Relaxed point defects in MgSiO3 (Pbca)

Each is one defect in a periodic cell, named by the atoms that it adds and removes. Nearby atoms may have rearranged, and its site needn't be the most stable one. Unless it was free, the lattice is the bulk crystal's, which may come from another functional.

Sn in place of one Si atom (Mg32O96Si31Sn, charge -2), loosely relaxed in r2SCAN:
160
Lattice="-5.1742 0 8.8111 5.1742 0 8.8111 0 18.238 0" pbc="T T T"
O 0.186 12.459 1.402
Si 0.269 14.08 1.382
Mg 0.645 2.325 1.461
O 0.585 17.264 1.704
O 0.885 5.55 2.006
O -0.859 14.627 2.449
O -0.53 8.175 2.707
O 1.558 1.135 3.002
Si 1.056 8.635 2.985
O 1.051 10.257 3.001
Mg -0.682 11.382 3.041
Si 1.571 17.75 2.976
O -0.169 3.357 3.075
Si -0.248 4.961 3.057
O 0.973 16.991 4.238
Mg -1.848 6.86 4.319
O 1.63 7.892 4.269
Mg -0.762 16.027 4.29
O 2.387 3.499 4.353
O 0.232 12.519 4.384
O -2.368 14.746 4.441
O -0.21 5.705 4.465
Mg 1.873 11.38 4.514
Mg 0.791 2.147 4.609
O -1.601 10.343 4.562
O -1.061 1.324 4.686
Mg -3.308 15.994 5.75
O -1.631 17.107 5.713
Si -1.85 0.498 5.826
Si -2.851 4.183 5.797
Si 2.364 4.17 5.794
O -2.756 5.805 5.826
O 2.433 5.796 5.825
Mg 0.713 6.844 5.795
O -1.017 7.981 5.831
Si -1.026 9.601 5.848
Si 0.271 13.275 5.787
O 0.158 14.869 5.758
Mg 1.882 16.014 5.782
O 2.206 1.114 5.881
O 0.56 10.068 6.126
O 1.74 12.7 6.35
O 0.909 3.633 6.38
O -3.437 12.684 6.358
O -1.685 3.627 6.795
O 3.506 3.636 6.839
O -0.85 12.683 6.853
O -2.027 10.076 7.109
O 3.144 10.065 7.106
Si -3.989 0.566 7.347
Sn 0.721 0.674 7.28
O -2.08 0.744 7.421
Si -0.254 4.141 7.425
O -0.163 5.768 7.442
O -3.599 7.985 7.424
O 1.565 7.977 7.422
Si -3.611 9.603 7.39
Si 1.559 9.597 7.389
Si -2.309 13.283 7.41
Si 2.869 13.281 7.415
O -2.411 14.884 7.383
O 2.819 14.877 7.404
Mg -0.693 15.973 7.434
O 1.039 16.908 7.355
O -4.113 17.139 7.402
Mg -1.88 6.831 7.467
Mg 3.294 6.851 7.462
Mg 3.482 2.105 8.649
O -3.88 1.377 8.742
O 0.985 10.346 8.67
O -4.186 10.354 8.669
Mg -0.715 11.387 8.711
Mg 4.456 11.382 8.705
O 1.814 1.207 8.829
Mg -1.992 2.173 8.755
O -0.264 3.396 8.832
O -2.806 5.683 8.82
O 2.399 5.703 8.819
O 2.813 12.535 8.825
O -2.353 12.552 8.829
O 0.232 14.705 8.756
O -4.941 14.786 8.77
O 4.904 3.568 8.922
Mg 0.742 6.834 8.939
Mg -4.433 6.861 8.932
Mg -3.344 16.036 8.889
Mg 1.846 16.027 8.876
O -0.959 7.884 8.971
O 4.216 7.901 8.971
O -1.583 16.864 9.043
O 3.601 16.986 8.99
Mg 0.762 2.224 10.137
O -1.038 1.099 10.214
Si -2.838 4.958 10.241
Si 2.362 4.957 10.231
Si -1.534 8.635 10.25
O -1.546 10.256 10.219
O 3.635 10.261 10.225
Mg -3.269 11.396 10.175
Mg 1.905 11.386 10.178
O 0.185 12.434 10.241
Si 0.27 14.056 10.198
O 4.173 1.138 10.332
O -2.766 3.354 10.264
O 2.44 3.369 10.278
Si 3.641 8.64 10.256
Si -1.017 17.715 10.255
Si 4.169 17.76 10.257
O -3.119 8.165 10.531
O 2.057 8.175 10.538
O 0.576 17.253 10.487
O 0.883 5.554 10.769
O -3.447 14.628 10.768
O 1.73 14.617 10.759
O -1.696 5.556 11.272
O 3.475 5.569 11.297
O -0.856 14.62 11.259
O -0.532 8.174 11.515
O 3.17 17.25 11.517
O -2.016 17.266 11.539
O 1.591 1.11 11.758
O -0.164 3.343 11.789
Si -0.235 4.946 11.825
Si 1.052 8.639 11.797
O 1.045 10.26 11.823
O 2.777 12.443 11.802
O -2.401 12.453 11.811
Si -2.319 14.074 11.825
Si 2.853 14.064 11.823
Si 1.573 17.729 11.753
Mg -1.869 2.235 11.872
Mg 3.28 2.266 11.884
Mg -0.682 11.391 11.861
O 0.984 16.898 12.976
Mg -1.843 6.841 13.119
O 1.623 7.897 13.082
Mg -0.757 16.016 13.11
O -0.883 1.159 13.235
O 2.31 3.508 13.169
O -0.196 5.679 13.243
O 0.231 12.549 13.203
O -2.364 14.78 13.248
Mg 0.763 2.177 13.269
Mg 1.873 11.388 13.328
O -1.597 10.353 13.374
O 1.645 0.879 14.509
Si -1.466 0.518 14.587
Mg 0.704 6.85 14.59
O -1.019 7.982 14.623
Si 0.273 13.281 14.619
O 0.175 14.883 14.631
O -1.524 17.11 14.605
Si -1.025 9.601 14.654
O 0.559 10.068 14.938
O 0.911 3.636 15.264
O -0.844 12.673 15.675
O -0.536 0.975 15.887
O -0.158 5.823 16.222
Mg -0.687 16.059 16.249
Si -0.246 4.202 16.275

Sn in place of one Si atom (Mg32O96Si31Sn, charge -1, atomic moments summing to 0.8 μB), loosely relaxed in r2SCAN:
160
Lattice="-5.1742 0 8.8111 5.1742 0 8.8111 0 18.238 0" pbc="T T T"
Mg 0.714 2.267 1.387
O 0.165 12.452 1.405
Si 0.248 14.069 1.388
O 0.569 17.258 1.694
O 0.887 5.528 1.983
O -0.877 14.633 2.449
O -0.545 8.164 2.708
O 1.569 1.129 2.966
O -0.144 3.339 3.037
Si -0.236 4.949 3.047
Si 1.043 8.631 2.98
O 1.033 10.252 2.999
Mg -0.702 11.376 3.041
Si 1.554 17.742 2.97
O 0.948 17 4.239
Mg -1.833 6.873 4.307
O 1.623 7.887 4.261
Mg -0.784 16.026 4.305
O 2.407 3.491 4.351
O 0.21 12.531 4.377
O -2.388 14.766 4.433
Mg 0.795 2.18 4.545
O -0.199 5.684 4.459
Mg 1.849 11.369 4.516
O -1.613 10.345 4.562
O -1.023 1.275 4.677
O 2.197 1.114 5.777
Si -2.83 4.197 5.799
Si 2.36 4.174 5.787
O -2.75 5.812 5.817
O 2.436 5.794 5.822
Mg 0.716 6.853 5.787
O -1.015 7.984 5.826
Si -1.031 9.605 5.845
Si 0.244 13.274 5.786
O 0.134 14.874 5.772
Mg -3.32 15.966 5.755
Mg 1.857 15.985 5.77
O -1.656 17.115 5.77
Si -1.776 0.506 5.872
O -3.405 0.937 5.956
O 0.557 10.073 6.118
O 1.711 12.697 6.349
O 0.894 3.627 6.356
O -3.46 12.691 6.36
O -1.702 3.653 6.849
O 3.482 3.624 6.859
O -0.876 12.693 6.854
O -2.03 10.078 7.11
O 3.142 10.073 7.111
Sn 0.848 0.664 7.296
Si -4.227 0.504 7.356
O -1.293 0.916 7.368
Si -0.24 4.167 7.426
O -0.148 5.784 7.437
O -3.603 7.986 7.415
O 1.569 7.982 7.415
Si -3.617 9.606 7.385
Si 1.555 9.604 7.385
Si -2.335 13.28 7.417
Si 2.84 13.267 7.413
O -2.442 14.887 7.397
O 2.773 14.87 7.4
O 0.999 16.923 7.361
O -4.175 17.113 7.409
Mg -1.874 6.848 7.461
Mg 3.3 6.856 7.459
Mg -0.726 15.958 7.455
O -3.671 1.27 8.633
Mg -1.896 2.208 8.719
Mg 3.392 2.24 8.742
O 0.971 10.348 8.665
O -4.199 10.353 8.664
Mg -0.737 11.374 8.709
Mg 4.436 11.369 8.705
O -0.198 3.404 8.824
O -2.797 5.682 8.804
O 2.402 5.698 8.816
O 2.795 12.538 8.829
O -2.372 12.554 8.836
O 0.199 14.728 8.775
O -4.965 14.777 8.776
O 1.78 1.213 8.902
O 4.974 3.488 8.862
Mg -4.424 6.87 8.929
Mg 0.754 6.864 8.937
Mg -3.36 16.01 8.918
Mg 1.827 15.993 8.89
O -0.963 7.886 8.972
O 4.215 7.893 8.972
O -1.622 16.922 9.031
O 3.574 16.982 8.975
O -1.029 1.117 10.241
Mg 0.74 2.262 10.209
O -2.74 3.341 10.224
Si -2.831 4.95 10.22
Si 2.362 4.974 10.236
Si -1.546 8.632 10.25
O -1.561 10.253 10.223
O 3.618 10.254 10.225
Mg -3.289 11.386 10.176
Mg 1.885 11.379 10.178
O 0.165 12.437 10.238
Si 0.248 14.053 10.207
Si 4.15 17.748 10.244
O 4.203 1.132 10.275
O 2.461 3.375 10.272
Si 3.631 8.633 10.252
Si -1.034 17.732 10.267
O -3.133 8.158 10.525
O 2.043 8.165 10.525
O 0.557 17.269 10.517
O 0.886 5.549 10.776
O -3.464 14.63 10.762
O 1.712 14.626 10.757
O -1.697 5.536 11.267
O 3.483 5.559 11.299
O -0.873 14.625 11.273
O -0.545 8.165 11.516
O -2.029 17.267 11.546
O 3.156 17.264 11.513
O 1.614 1.125 11.822
O -0.14 3.349 11.813
Si -0.237 4.956 11.832
Si 1.042 8.634 11.791
O 1.03 10.255 11.814
O 2.756 12.447 11.804
O -2.422 12.45 11.812
Si -2.341 14.067 11.826
Si 2.837 14.064 11.821
Si 1.563 17.744 11.776
Mg -1.845 2.237 11.873
Mg 3.32 2.255 11.885
Mg -0.703 11.381 11.859
O 0.976 16.948 13.025
Mg -1.841 6.861 13.117
O 1.625 7.893 13.071
Mg -0.756 15.988 13.097
O 2.384 3.486 13.188
O -0.201 5.687 13.248
O 0.214 12.548 13.195
O -2.388 14.782 13.245
O -0.809 1.159 13.256
Mg 0.809 2.224 13.328
Mg 1.854 11.374 13.325
O -1.613 10.352 13.375
Si -1.49 0.492 14.535
Mg 0.71 6.865 14.586
O -1.021 7.985 14.629
Si 0.251 13.271 14.614
O 0.154 14.879 14.625
O -1.544 17.098 14.596
Si -1.032 9.606 14.655
O 0.556 10.073 14.93
O 0.892 3.627 15.187
O -0.871 12.678 15.669
O -0.628 0.968 15.899
Si -0.239 4.186 16.242
O -0.154 5.802 16.224
Mg -0.723 15.986 16.252

Sn in place of one Si atom (Mg32O96Si31Sn, charge +1, atomic moments summing to 0.9 μB), loosely relaxed in r2SCAN:
160
Lattice="-5.1742 0 8.8111 5.1742 0 8.8111 0 18.238 0" pbc="T T T"
O 0.12 12.429 1.343
Mg 0.71 2.27 1.36
Si 0.237 14.04 1.374
O 0.567 17.283 1.69
O 0.868 5.524 1.936
O -0.886 14.634 2.417
O -0.571 8.131 2.691
Si 1.029 8.578 2.947
O 1.569 1.169 2.966
O -0.164 3.341 2.991
Si -0.251 4.951 3.004
O 1.025 10.195 2.954
Mg -0.75 11.283 2.955
Si 1.563 17.789 2.952
O 0.315 12.463 4.064
O 1.614 7.857 4.239
O 0.959 17.095 4.244
Mg -1.836 6.869 4.289
Mg -0.808 16.169 4.28
O 2.38 3.445 4.381
O -0.199 5.672 4.424
Mg 0.745 2.25 4.506
Mg 1.89 11.28 4.468
O -2.312 14.769 4.452
O -0.985 1.263 4.57
O -1.604 10.367 4.571
Sn 0.201 13.356 5.725
Si -2.838 4.169 5.798
Si 2.334 4.165 5.801
O -2.741 5.779 5.805
O 2.428 5.776 5.813
Mg 0.714 6.853 5.766
O -1.014 7.978 5.802
Si -1.026 9.597 5.844
O 0.095 15.237 5.847
Mg -3.303 15.97 5.778
Mg 1.866 16.09 5.767
O -1.643 17.169 5.836
Si -1.59 0.545 5.857
O -3.181 1.015 6.116
O 2.02 0.972 6.114
O 0.562 10.084 6.1
O 1.93 12.552 6.271
O 0.867 3.591 6.352
O -3.432 12.722 6.363
O -1.721 3.596 6.867
O 3.454 3.591 6.866
O -0.573 0.993 7.121
O -2.028 10.049 7.112
O 3.164 10.064 7.102
O -0.957 12.605 7.084
Si -4.161 0.502 7.383
Si 1.021 0.527 7.393
Si -0.253 4.17 7.415
O -0.155 5.78 7.4
Mg -1.871 6.853 7.438
Mg 3.298 6.851 7.436
O -3.606 7.958 7.391
O 1.568 7.989 7.394
Si -3.611 9.578 7.377
Si 1.564 9.613 7.369
Si 2.896 13.249 7.393
O 2.729 14.861 7.379
O -4.171 17.116 7.399
Si -2.404 13.284 7.522
O -2.443 14.9 7.45
Mg -0.745 16.059 7.495
O 1.026 17.15 7.453
O 0.97 10.36 8.648
O -3.564 1.237 8.664
O 1.611 1.279 8.664
Mg -1.842 2.246 8.708
Mg 3.337 2.256 8.702
O -4.2 10.309 8.663
Mg 4.426 11.311 8.664
Mg -0.783 11.356 8.736
O 4.974 3.444 8.83
O -0.206 3.451 8.838
O -2.78 5.674 8.784
O 2.386 5.676 8.784
O 2.783 12.538 8.823
O -4.978 14.801 8.778
O 0.183 14.815 8.811
Mg -4.424 6.86 8.909
Mg 0.753 6.878 8.913
O -2.497 12.577 8.942
Mg -3.367 16.031 8.947
Mg 1.834 15.979 8.915
O -0.966 7.879 8.953
O 4.203 7.863 8.952
O -1.646 17.035 8.989
O 3.558 16.983 8.969
O 4.149 1.132 10.214
O -1.016 1.151 10.231
Mg 0.711 2.274 10.187
O -2.743 3.344 10.213
O 2.431 3.345 10.222
Si -2.834 4.954 10.204
Si 2.336 4.955 10.205
Si -1.558 8.61 10.239
Si 3.606 8.597 10.229
O -1.575 10.233 10.226
O 3.588 10.22 10.195
Mg -3.333 11.332 10.21
Mg 1.862 11.374 10.17
O 0.149 12.465 10.224
Si 0.235 14.08 10.227
Si 4.146 17.749 10.237
Si -1.029 17.77 10.259
O -3.141 8.111 10.496
O 2.018 8.133 10.501
O 0.556 17.286 10.518
O 0.868 5.525 10.75
O -3.475 14.611 10.75
O 1.701 14.644 10.792
O -1.717 5.524 11.274
O 3.456 5.53 11.27
O -0.886 14.645 11.306
O -0.557 8.139 11.505
O -2.025 17.296 11.528
O 3.156 17.28 11.522
O 1.569 1.132 11.817
Mg 3.294 2.265 11.848
O -0.154 3.342 11.815
Si -0.248 4.953 11.82
Si 1.028 8.615 11.773
O 1.03 10.24 11.793
Mg -0.694 11.366 11.849
O -2.391 12.437 11.809
O 2.742 12.445 11.811
Si -2.36 14.05 11.827
Si 2.849 14.059 11.824
Si 1.554 17.749 11.788
Mg -1.874 2.274 11.853
Mg -1.835 6.865 13.107
O 1.62 7.882 13.057
Mg -0.767 15.986 13.094
O 0.975 16.979 13.056
O 2.385 3.445 13.19
O -0.196 5.677 13.237
O 0.206 12.533 13.218
O -2.467 14.801 13.238
Mg 0.748 2.244 13.335
O -1.578 10.3 13.346
Mg 1.834 11.336 13.329
O -0.976 1.245 13.376
Mg 0.717 6.85 14.578
O -1.013 7.962 14.629
Si -1.013 9.581 14.647
Si 0.278 13.277 14.623
O 0.151 14.888 14.605
O -1.564 17.115 14.624
Si -1.563 0.504 14.656
O 0.572 10.064 14.921
O 0.866 3.599 15.154
O -0.77 12.709 15.757
O -0.578 0.97 15.933
Si -0.252 4.165 16.222
O -0.158 5.774 16.211
Mg -0.721 15.974 16.242

Co in place of one Si atom (CoMg32O96Si31, charge -1, atomic moments summing to 3.8 μB), loosely relaxed in r2SCAN:
160
Lattice="-5.1742 0 8.8111 5.1742 0 8.8111 0 18.238 0" pbc="T T T"
Mg 0.73 2.258 1.37
O 0.166 12.459 1.399
Si 0.247 14.076 1.383
O 0.567 17.269 1.673
O 0.892 5.521 1.97
O -0.878 14.639 2.445
O -0.543 8.167 2.704
O 1.574 1.124 2.972
O -0.139 3.33 3.028
Si -0.227 4.938 3.038
Si 1.045 8.633 2.976
O 1.033 10.255 2.996
Mg -0.704 11.38 3.037
Si 1.558 17.74 2.953
O 0.956 16.983 4.212
Mg -1.833 6.862 4.297
O 1.621 7.888 4.26
Mg -0.78 16.029 4.303
O 2.39 3.465 4.375
O -0.194 5.68 4.448
O 0.211 12.535 4.373
O -2.394 14.788 4.422
Mg 1.85 11.371 4.511
O -0.988 1.232 4.6
Mg 0.801 2.145 4.593
O -1.614 10.349 4.557
Si -2.829 4.181 5.796
Si 2.343 4.16 5.806
O -2.751 5.798 5.806
O 2.428 5.782 5.825
Mg 0.712 6.848 5.782
O -1.019 7.982 5.816
Si -1.034 9.603 5.839
Si 0.245 13.276 5.782
O 0.136 14.877 5.768
Mg -3.317 15.99 5.753
Mg 1.85 15.997 5.759
O -1.622 17.117 5.8
Si -1.644 0.515 5.875
O 2.055 1.061 5.948
O -3.28 0.954 6.018
O 0.554 10.073 6.113
O 1.712 12.698 6.345
O 0.885 3.609 6.379
O -3.461 12.703 6.351
O -0.877 12.698 6.85
O -1.707 3.641 6.858
O 3.478 3.619 6.871
O -2.033 10.077 7.104
O 3.139 10.075 7.105
O -0.892 1.008 7.226
Si -4.199 0.503 7.347
O 0.991 16.934 7.345
Si -0.245 4.169 7.434
O -0.153 5.789 7.42
O -3.605 7.984 7.41
O 1.568 7.982 7.411
Si -3.619 9.604 7.38
Si 1.553 9.602 7.38
Si -2.336 13.286 7.411
Si 2.84 13.272 7.407
O -2.442 14.893 7.395
O 2.765 14.875 7.397
Mg -0.732 15.976 7.436
O -4.18 17.112 7.392
Co 0.971 0.491 7.456
Mg -1.876 6.847 7.453
Mg 3.299 6.852 7.457
O -3.598 1.246 8.623
Mg -1.82 2.176 8.668
Mg 3.387 2.268 8.709
O 0.972 10.35 8.659
O -4.198 10.353 8.659
Mg -0.739 11.374 8.701
Mg 4.437 11.37 8.699
O 1.713 1.335 8.78
O -2.793 5.682 8.797
O 2.396 5.699 8.816
O 2.796 12.54 8.823
O -2.375 12.556 8.828
O 0.184 14.744 8.771
O -4.971 14.792 8.774
O -0.219 3.467 8.86
O 4.994 3.478 8.852
Mg -4.423 6.864 8.931
Mg 0.746 6.86 8.929
Mg -3.358 16.017 8.906
Mg 1.816 15.986 8.88
O -0.965 7.889 8.966
O 4.215 7.893 8.968
O -1.626 16.969 8.989
O 3.55 16.992 8.968
O -1.014 1.127 10.237
O 4.185 1.135 10.235
Mg 0.723 2.297 10.199
O -2.731 3.329 10.21
Si -2.824 4.938 10.207
Si 2.36 4.973 10.235
Si -1.544 8.634 10.247
Si 3.633 8.635 10.248
O -1.561 10.256 10.218
O 3.619 10.258 10.219
Mg -3.29 11.389 10.172
Mg 1.884 11.382 10.172
O 0.164 12.443 10.228
Si 0.243 14.059 10.201
Si -1.027 17.743 10.243
Si 4.146 17.751 10.234
O 2.461 3.373 10.264
O -3.131 8.16 10.522
O 2.046 8.167 10.521
O 0.567 17.275 10.492
O 1.709 14.63 10.747
O 0.891 5.548 10.786
O -3.463 14.637 10.756
O -1.699 5.529 11.264
O 3.488 5.553 11.293
O -0.874 14.633 11.267
O -0.542 8.167 11.511
O -2.022 17.266 11.519
O 3.155 17.274 11.508
O 1.586 1.131 11.805
O -0.148 3.347 11.826
Si -0.24 4.955 11.834
Si 1.044 8.636 11.786
O 1.031 10.258 11.811
O -2.421 12.458 11.809
O 2.755 12.456 11.804
Si -2.341 14.075 11.823
Si 2.833 14.073 11.815
Si 1.561 17.749 11.765
Mg -1.863 2.252 11.867
Mg 3.324 2.252 11.876
Mg -0.703 11.384 11.855
O 0.966 16.977 13.024
Mg -1.85 6.851 13.119
O 1.625 7.892 13.067
Mg -0.771 16.021 13.107
O 2.385 3.459 13.191
O -0.208 5.687 13.248
O 0.213 12.556 13.189
O -2.386 14.792 13.242
O -0.912 1.21 13.333
Mg 0.781 2.213 13.338
Mg 1.852 11.377 13.323
O -1.612 10.352 13.37
Si -1.591 0.52 14.61
Mg 0.711 6.861 14.58
O -1.023 7.983 14.625
Si 0.25 13.286 14.605
O 0.153 14.894 14.616
O -1.574 17.118 14.616
Si -1.034 9.604 14.651
O 0.553 10.073 14.925
O 0.885 3.618 15.174
O -0.87 12.69 15.662
O -0.609 0.976 15.917
Si -0.234 4.183 16.236
O -0.152 5.799 16.221
Mg -0.732 15.996 16.247

Co in place of one Si atom (CoMg32O96Si31, charge +1, atomic moments summing to 3.8 μB), relaxed in r2SCAN:
160
Lattice="-5.1742 0 8.8111 5.1742 0 8.8111 0 18.238 0" pbc="T T T"
Mg 0.724 2.275 1.371
O 0.155 12.456 1.401
Si 0.24 14.065 1.391
O 0.54 17.294 1.692
O 0.875 5.528 1.962
O -0.878 14.647 2.457
O -0.562 8.155 2.71
O 1.558 1.138 3.004
O -0.161 3.343 3.001
Si -0.249 4.962 3.024
Si 1.029 8.626 2.973
O 1.018 10.248 2.991
Mg -0.715 11.369 3.04
Si 1.549 17.752 2.96
O 0.974 16.994 4.239
Mg -1.831 6.891 4.303
O 1.612 7.882 4.254
Mg -0.749 15.979 4.28
O 2.4 3.418 4.414
O 0.206 12.556 4.368
O -2.389 14.797 4.424
Mg 0.739 2.281 4.502
O -0.207 5.666 4.45
Mg 1.837 11.353 4.503
O -0.958 1.245 4.624
O -1.618 10.35 4.561
Mg 1.897 15.913 5.699
Si -1.621 0.471 5.849
Si -2.822 4.182 5.805
Si 2.352 4.166 5.823
O -2.74 5.789 5.818
O 2.428 5.774 5.822
Mg 0.714 6.864 5.773
O -1.016 7.986 5.824
Si -1.031 9.609 5.841
Si 0.241 13.268 5.789
O 0.155 14.887 5.797
Mg -3.31 15.956 5.759
O -1.577 17.092 5.813
O -3.204 0.946 6.083
O 2.128 0.987 6.059
O 0.558 10.083 6.105
O -3.47 12.694 6.344
O 1.708 12.712 6.349
O 0.888 3.572 6.376
O -1.704 3.598 6.873
O 3.477 3.599 6.894
O -0.882 12.708 6.854
O -2.027 10.085 7.111
O 3.145 10.087 7.111
O -0.759 0.958 7.225
Co 0.993 0.513 7.34
O 0.998 17.042 7.301
Si -4.142 0.474 7.396
Si -0.239 4.17 7.423
O -0.152 5.776 7.42
O -3.601 7.989 7.403
O 1.569 7.987 7.399
Si -3.618 9.611 7.374
Si 1.556 9.61 7.373
Si -2.353 13.259 7.412
Si 2.831 13.275 7.412
O -2.451 14.876 7.404
O 2.742 14.898 7.396
Mg -0.754 15.909 7.431
O -4.152 17.092 7.41
Mg -1.872 6.864 7.458
Mg 3.303 6.871 7.456
O -3.558 1.23 8.667
O 1.594 1.391 8.653
Mg -1.847 2.25 8.714
Mg 3.396 2.346 8.712
O -4.209 10.352 8.653
O 0.969 10.35 8.654
Mg -0.757 11.341 8.697
Mg 4.419 11.354 8.701
O -0.181 3.421 8.838
O 5.018 3.476 8.845
O -2.791 5.675 8.794
O 2.382 5.682 8.795
O -2.385 12.55 8.834
O 2.79 12.569 8.836
O -4.99 14.806 8.793
O 0.22 14.799 8.771
Mg -4.415 6.896 8.928
Mg 0.757 6.897 8.925
Mg -3.334 15.972 8.925
O -1.6 16.998 8.947
O 3.522 17.038 8.946
O -0.97 7.881 8.972
O 4.206 7.886 8.973
Mg 1.883 15.915 8.968
O -1.01 1.143 10.231
O 4.133 1.155 10.203
O -2.732 3.345 10.231
O 2.428 3.356 10.231
Si -2.836 4.962 10.216
Si 2.337 4.976 10.218
O -1.57 10.247 10.222
O 3.604 10.252 10.223
Mg -3.305 11.367 10.168
Mg 1.874 11.371 10.168
O 0.158 12.454 10.2
Si 0.249 14.06 10.19
Si -1.031 17.756 10.23
Si 4.131 17.765 10.233
Mg 0.672 2.344 10.28
Si -1.557 8.625 10.251
Si 3.617 8.63 10.25
O -3.148 8.151 10.515
O 2.026 8.153 10.512
O 0.573 17.302 10.479
O -3.465 14.646 10.747
O 0.867 5.527 10.772
O 1.713 14.642 10.75
O -0.877 14.647 11.238
O -1.719 5.533 11.287
O 3.46 5.535 11.283
O -0.559 8.155 11.521
O -2.039 17.281 11.489
O 3.142 17.295 11.506
O 1.568 1.148 11.806
Si -0.255 4.976 11.847
Si 1.031 8.63 11.783
O 1.018 10.252 11.801
Mg -0.714 11.367 11.848
O -2.427 12.446 11.79
O 2.743 12.453 11.807
Si -2.337 14.053 11.794
Si 2.834 14.061 11.823
Si 1.55 17.759 11.772
Mg -1.877 2.262 11.868
Mg 3.303 2.272 11.868
O -0.168 3.358 11.851
O 0.963 16.999 13.041
Mg -1.839 6.892 13.12
O 1.62 7.889 13.062
Mg -0.727 15.947 13.081
O 2.4 3.442 13.205
O 0.202 12.563 13.174
O -2.361 14.77 13.216
O -0.208 5.69 13.264
Mg 1.833 11.352 13.321
O -0.922 1.207 13.351
Mg 0.766 2.269 13.358
O -1.617 10.354 13.371
Si -1.474 0.452 14.634
Mg 0.718 6.879 14.585
O -1.023 7.99 14.634
Si 0.243 13.272 14.598
O 0.159 14.888 14.616
O -1.553 17.076 14.616
Si -1.032 9.613 14.653
O 0.559 10.081 14.915
O 0.885 3.602 15.166
O -0.88 12.71 15.664
O -0.549 0.95 15.929
Si -0.22 4.195 16.234
O -0.15 5.801 16.218
Mg -0.708 15.96 16.254

Co in place of one Si atom (CoMg32O96Si31, charge -3), loosely relaxed in r2SCAN:
160
Lattice="-5.1742 0 8.8111 5.1742 0 8.8111 0 18.238 0" pbc="T T T"
Mg 0.761 2.219 1.414
O 0.159 12.455 1.4
Si 0.247 14.083 1.386
O 0.6 17.237 1.67
O 0.891 5.529 1.981
O -0.893 14.61 2.448
O -0.538 8.175 2.7
O 1.574 1.101 2.988
O -0.141 3.336 3.028
Si -0.231 4.929 3.046
Si 1.048 8.636 2.984
O 1.035 10.255 3.003
Mg -0.704 11.385 3.037
Si 1.606 17.688 2.993
O 0.819 17.034 4.235
Mg -1.841 6.846 4.298
O 1.623 7.885 4.264
Mg -0.842 16.057 4.294
O 2.412 3.45 4.355
O -0.197 5.693 4.448
O 0.197 12.503 4.389
O -2.42 14.752 4.433
Mg 1.86 11.402 4.515
O -1.022 1.231 4.597
O -1.627 10.336 4.556
Mg 0.845 1.993 4.677
O 0.099 14.863 5.744
Mg 1.791 16.101 5.741
Si -1.701 0.498 5.85
Si 2.348 4.131 5.784
Si -2.832 4.176 5.796
O -2.757 5.8 5.808
O 2.428 5.768 5.816
Mg 0.711 6.83 5.785
O -1.027 7.975 5.816
Si -1.046 9.595 5.838
Si 0.229 13.278 5.784
O -1.704 17.104 5.777
O -3.349 0.951 5.982
O 2.032 1.101 6.022
O 0.539 10.059 6.124
O 0.877 3.635 6.356
O -3.482 12.693 6.361
O 1.692 12.691 6.359
O -0.898 12.684 6.847
O 3.481 3.64 6.875
O -1.712 3.67 6.872
O -2.048 10.063 7.1
O 3.125 10.059 7.096
O -1.036 1.015 7.208
O 0.909 16.93 7.293
Si -4.216 0.516 7.353
Si -0.234 4.167 7.427
O -0.155 5.796 7.419
O -3.613 7.977 7.42
O 1.562 7.973 7.416
Si -3.631 9.598 7.39
Si 1.541 9.594 7.385
Si -2.355 13.295 7.416
Si 2.823 13.287 7.413
O -2.466 14.891 7.403
O 2.756 14.878 7.419
Mg -0.757 15.965 7.399
O -4.183 17.127 7.412
Mg -1.883 6.834 7.455
Mg 3.29 6.833 7.453
Co 0.728 0.472 7.809
O -3.601 1.278 8.611
Mg -1.821 2.184 8.672
Mg 3.455 2.176 8.681
O -4.207 10.348 8.669
O 0.962 10.339 8.666
Mg -0.733 11.406 8.705
Mg 4.441 11.401 8.697
O 0.184 14.697 8.748
O -2.791 5.695 8.816
O 2.397 5.718 8.832
O -2.386 12.541 8.824
O 2.786 12.521 8.816
O -4.952 14.79 8.778
Mg 1.789 16.076 8.821
O 1.851 1.261 8.92
O -0.188 3.483 8.856
O 5.004 3.486 8.867
Mg -4.432 6.845 8.94
Mg 0.736 6.84 8.934
O -0.966 7.889 8.966
O 4.214 7.891 8.967
Mg -3.333 16.121 9.007
O -1.572 16.958 8.98
O 3.58 16.971 8.996
Si -0.461 18.006 9.498
O -0.959 1.154 10.241
Mg 0.786 2.289 10.194
O -2.723 3.33 10.207
Si -2.827 4.928 10.219
Si 2.365 4.976 10.246
Si -1.544 8.639 10.244
Si 3.634 8.638 10.246
O -1.564 10.259 10.216
O 3.618 10.258 10.215
Mg -3.288 11.411 10.183
Mg 1.882 11.393 10.177
O 0.161 12.431 10.231
Si 0.233 14.063 10.195
O 4.243 1.118 10.27
O 2.491 3.39 10.281
Si 4.19 17.731 10.256
O 0.742 17.214 10.415
O -3.127 8.165 10.531
O 2.049 8.175 10.534
O 0.887 5.548 10.794
O -3.476 14.609 10.782
O 1.7 14.59 10.754
O -1.698 5.528 11.272
O 3.489 5.579 11.301
O -0.883 14.594 11.266
O -0.54 8.17 11.505
O 3.212 17.264 11.549
O -2.092 17.131 11.692
Si 1.595 17.724 11.739
O 1.608 1.11 11.826
O -0.133 3.331 11.83
Si -0.241 4.928 11.841
Si 1.043 8.639 11.795
O 1.027 10.258 11.822
O 2.753 12.435 11.808
O -2.427 12.46 11.822
Si 2.818 14.061 11.818
Mg -1.827 2.117 11.876
Mg 3.344 2.224 11.866
Mg -0.704 11.409 11.855
Si -2.343 14.096 11.856
Mg -0.902 16.228 12.975
O 0.962 16.959 12.987
Mg -1.859 6.82 13.116
O 1.621 7.89 13.074
O 2.384 3.466 13.189
O -0.204 5.686 13.246
O 0.204 12.541 13.205
Mg 0.797 2.154 13.344
Mg 1.85 11.401 13.334
O -2.409 14.769 13.289
O -0.903 1.217 13.412
O -1.619 10.343 13.365
Mg 0.702 6.847 14.585
O -1.032 7.973 14.62
Si -1.046 9.594 14.646
Si 0.23 13.306 14.607
O 0.127 14.9 14.626
Mg 1.797 15.996 14.555
Si -1.656 0.545 14.673
O -1.585 17.139 14.669
O 0.538 10.057 14.938
O 0.887 3.634 15.184
O -0.888 12.684 15.663
O -0.627 0.992 15.974
Si -0.236 4.177 16.249
O -0.154 5.8 16.228
Mg -0.737 16.008 16.245
